Relaxed structures: In0.5Ga0.5As0.75P0.25/In0.875Ga0.125P on InP(110)

Each layer is strained to the substrate's lattice, and an alloy is one quasirandom cell.

A superlattice of the two layers (As24Ga20In44P40), relaxed in r2SCAN:
128
Lattice="8.3226 0 0 0 11.77 0 0 0 32.7098" pbc="T T T"
As 2.192 4.524 0.932
P 6.236 10.193 0.898
In 4.235 0.001 0.958
In 8.235 0.005 0.983
Ga 4.206 5.929 1.006
In 8.286 5.934 0.973
As 2.073 10.318 1.031
As 6.137 4.406 1.081
As 8.21 1.633 3.047
As 4.274 1.513 3.136
Ga 6.206 3.048 3.141
In 2.115 3.053 3.107
As 4.176 7.198 3.127
In 2.12 8.809 3.138
In 6.21 8.846 3.073
As 8.315 7.308 3.206
Ga 4.206 0.091 5.156
In 8.29 0.126 5.187
As 6.248 4.467 5.176
Ga 4.203 5.893 5.236
Ga 8.273 5.927 5.223
As 6.149 10.343 5.241
As 2.183 10.467 5.152
As 2.068 4.579 5.26
As 4.17 1.625 7.073
P 8.206 7.415 7.078
In 2.11 8.745 7.129
P 8.32 1.727 7.171
Ga 2.062 3.006 7.151
Ga 6.265 2.994 7.155
P 4.277 7.312 7.17
Ga 6.21 8.775 7.164
In 8.243 0.066 9.117
As 2.185 4.475 9.102
Ga 4.205 5.883 9.102
In 8.293 5.902 9.148
P 6.249 10.213 9.071
In 4.235 0.022 9.162
As 6.148 4.37 9.199
As 2.066 10.333 9.193
As 8.212 1.628 11.226
As 4.178 7.187 11.212
In 6.213 8.852 11.239
In 2.121 3.033 11.3
Ga 6.207 3.035 11.288
In 2.124 8.817 11.303
As 4.28 1.5 11.356
As 8.319 7.306 11.364
As 6.249 4.458 13.322
Ga 4.205 5.899 13.331
As 2.183 10.474 13.321
Ga 4.211 0.094 13.378
In 8.29 0.124 13.356
As 2.073 4.573 13.445
Ga 8.279 5.92 13.379
As 6.157 10.341 13.415
P 4.267 7.363 15.211
P 8.216 7.385 15.25
As 4.165 1.627 15.304
Ga 6.284 2.988 15.321
In 2.094 8.765 15.298
Ga 6.226 8.767 15.323
P 0.003 1.694 15.357
Ga 2.043 3.007 15.356
P 6.248 10.201 17.237
P 2.083 4.339 17.302
P 6.241 4.315 17.275
In 4.178 5.817 17.259
In 8.306 5.836 17.307
P 2.069 10.284 17.325
In 4.176 11.715 17.347
In 8.303 11.756 17.279
P 4.161 7.317 19.323
P 8.313 1.398 19.393
In 2.102 2.849 19.399
In 6.223 2.847 19.372
P 0 7.352 19.367
In 2.097 8.815 19.39
In 6.225 8.813 19.392
P 4.175 1.309 19.518
P 2.081 4.416 21.421
P 6.239 4.383 21.397
In 4.18 5.877 21.42
In 8.301 5.874 21.431
P 2.183 10.34 21.432
P 6.138 10.254 21.528
Ga 4.175 11.687 21.468
In 8.303 11.678 21.451
P 4.16 1.348 23.379
In 2.1 2.874 23.441
In 6.22 2.869 23.437
P 8.321 1.438 23.469
P 4.262 7.404 23.472
P 8.214 7.438 23.452
In 2.095 8.796 23.455
Ga 6.216 8.81 23.458
P 6.236 10.176 25.421
P 6.231 4.347 25.513
P 2.088 4.382 25.496
In 4.179 5.858 25.513
In 8.299 5.865 25.492
P 2.077 10.264 25.515
In 4.177 11.691 25.5
In 8.297 11.691 25.499
P 8.313 1.399 27.571
In 2.098 2.866 27.569
In 6.223 2.857 27.586
P 4.159 7.318 27.598
P 8.321 7.353 27.568
In 2.098 8.804 27.581
In 6.221 8.801 27.583
P 4.171 1.319 27.655
P 2.078 4.422 29.598
P 6.239 4.395 29.61
In 8.3 5.88 29.635
P 2.186 10.334 29.616
Ga 4.174 11.684 29.607
In 8.304 11.678 29.639
In 4.177 5.874 29.692
P 6.131 10.256 29.708
P 4.169 1.35 31.507
P 8.317 1.47 31.639
In 2.119 2.871 31.602
In 6.205 2.88 31.636
P 8.206 7.474 31.635
In 2.114 8.783 31.642
Ga 6.201 8.819 31.653
P 4.274 7.361 31.791
